Relaxed surfaces of NbMnB3 (Cmcm)

Miller indices refer to the conventional cell with roughly a = 3.2 Å, b = 18.1 Å, c = 3.0 Å. A slab's termination, or an adsorbate's site, needn't be the most stable one. Unless it was free, the lattice is the bulk crystal's, which may come from another functional.

A (010) slab (12 B, 4 Mn and 4 Nb atoms, net moment 0.8 μB), relaxed in PBEsol:
20
Lattice="3.0429 0 0 0 3.1689 0 0 0 31.2577" pbc="T T F"
Mn 2.282 1.584 7.471
B 0.761 0 7.785
B 2.282 0 8.764
Nb 0.761 1.584 9.734
B 2.282 0 10.642
B 0.761 0 11.549
Nb 2.282 1.584 12.468
B 0.761 0 13.398
B 2.282 0 14.351
Mn 0.761 1.584 14.81
Mn 2.282 0 16.448
B 0.761 1.584 16.906
B 2.282 1.584 17.86
Nb 0.761 0 18.79
B 2.282 1.584 19.709
B 0.761 1.584 20.615
Nb 2.282 0 21.524
B 0.761 1.584 22.493
B 2.282 1.584 23.472
Mn 0.761 0 23.787

A (010) slab with B6Nb4 beyond the crystal's formula (30 B, 8 Mn and 12 Nb atoms), relaxed in PBEsol:
50
Lattice="4.3933 0 0 0.1782 4.3897 0 0 0 37.4922" pbc="T T F"
B 3.866 0.549 7.544
Nb 1.67 0.549 8.345
Nb 3.956 2.744 8.345
B 1.759 2.744 9.17
B 3.866 0.549 9.268
B 2.802 1.657 10.12
B 0.716 3.83 10.12
Nb 0.615 1.645 11.04
Nb 2.903 3.842 11.04
B 2.809 1.65 11.971
B 0.708 3.838 11.971
B 3.866 0.549 12.932
B 1.759 2.744 12.93
Mn 1.67 0.549 13.406
Mn 3.955 2.744 13.406
Mn 3.867 0.549 15.03
Mn 1.759 2.744 15.032
B 1.67 0.549 15.493
B 3.955 2.744 15.493
B 0.616 1.646 16.448
B 2.902 3.841 16.448
Nb 2.813 1.646 17.382
Nb 0.705 3.841 17.383
B 0.616 1.646 18.293
B 2.902 3.841 18.293
B 1.67 0.549 19.2
B 3.956 2.744 19.2
Nb 3.866 0.549 20.111
Nb 1.759 2.743 20.11
B 1.67 0.549 21.045
B 3.956 2.744 21.045
B 0.616 1.646 21.999
B 2.902 3.841 21.999
Mn 2.813 1.646 22.463
Mn 0.705 3.841 22.461
Mn 0.616 1.646 24.087
Mn 2.902 3.841 24.087
B 2.813 1.646 24.561
B 0.705 3.841 24.563
B 3.87 0.545 25.522
B 1.756 2.747 25.522
Nb 1.671 0.55 26.453
Nb 3.954 2.742 26.453
B 3.877 0.537 27.373
B 1.748 2.754 27.373
B 2.813 1.646 28.225
B 0.705 3.841 28.322
Nb 0.616 1.646 29.147
Nb 2.902 3.841 29.147
B 2.813 1.646 29.948

A (010) slab with B6Nb2 beyond the crystal's formula (36 B, 10 Mn and 12 Nb atoms), relaxed in PBEsol:
58
Lattice="3.0429 0 0 0 6.3378 0 0 0 40.3156" pbc="T T F"
Mn 2.282 0 7.47
B 0.761 1.447 7.93
B 0.761 4.891 7.93
B 2.282 1.667 8.686
B 2.282 4.671 8.686
Nb 0.761 3.169 9.677
Nb 0.761 0 9.803
B 2.282 1.591 10.636
B 2.282 4.747 10.636
B 0.761 1.59 11.541
B 0.761 4.748 11.541
Nb 2.282 3.169 12.439
Nb 2.282 0 12.471
B 0.761 1.587 13.389
B 0.761 4.75 13.389
B 2.282 1.588 14.345
B 2.282 4.75 14.345
Mn 0.761 0 14.82
Mn 0.761 3.169 14.812
Mn 2.282 1.582 16.444
Mn 2.282 4.756 16.444
B 0.761 0 16.909
B 0.761 3.169 16.903
B 2.282 0 17.862
B 2.282 3.169 17.858
Nb 0.761 1.585 18.793
Nb 0.761 4.753 18.793
B 2.282 0 19.705
B 2.282 3.169 19.704
B 0.761 0 20.612
B 0.761 3.169 20.611
Nb 2.282 1.584 21.523
Nb 2.282 4.754 21.523
B 0.761 0 22.458
B 0.761 3.169 22.454
B 2.282 0 23.413
B 2.282 3.169 23.407
Mn 0.761 1.587 23.872
Mn 0.761 4.751 23.872
Mn 2.282 0 25.504
Mn 2.282 3.169 25.496
B 0.761 1.581 25.971
B 0.761 4.756 25.971
B 2.282 1.581 26.927
B 2.282 4.756 26.927
Nb 0.761 3.169 27.845
Nb 0.761 0 27.876
B 2.282 1.579 28.775
B 2.282 4.759 28.775
B 0.761 1.578 29.68
B 0.761 4.76 29.68
Nb 2.282 3.169 30.512
Nb 2.282 0 30.638
B 0.761 1.502 31.63
B 0.761 4.836 31.63
B 2.282 1.722 32.386
B 2.282 4.616 32.386
Mn 0.761 3.169 32.845

A (010) slab with B2Nb2 beyond the crystal's formula (14 B, 4 Mn and 6 Nb atoms), relaxed in PBEsol:
24
Lattice="3.0429 0 0 0 3.1689 0 0 0 35.6252" pbc="T T F"
Nb 0.761 0 7.474
B 2.282 1.584 8.272
B 0.761 1.584 9.171
Nb 2.282 0 10.106
B 0.761 1.584 11.044
B 2.282 1.584 11.992
Mn 0.761 0 12.482
Mn 2.282 1.584 14.098
B 0.761 0 14.564
B 2.282 0 15.516
Nb 0.761 1.584 16.451
B 2.282 0 17.359
B 0.761 0 18.267
Nb 2.282 1.584 19.175
B 0.761 0 20.109
B 2.282 0 21.061
Mn 0.761 1.584 21.527
Mn 2.282 0 23.143
B 0.761 1.584 23.633
B 2.282 1.584 24.582
Nb 0.761 0 25.519
B 2.282 1.584 26.454
B 0.761 1.584 27.353
Nb 2.282 0 28.151
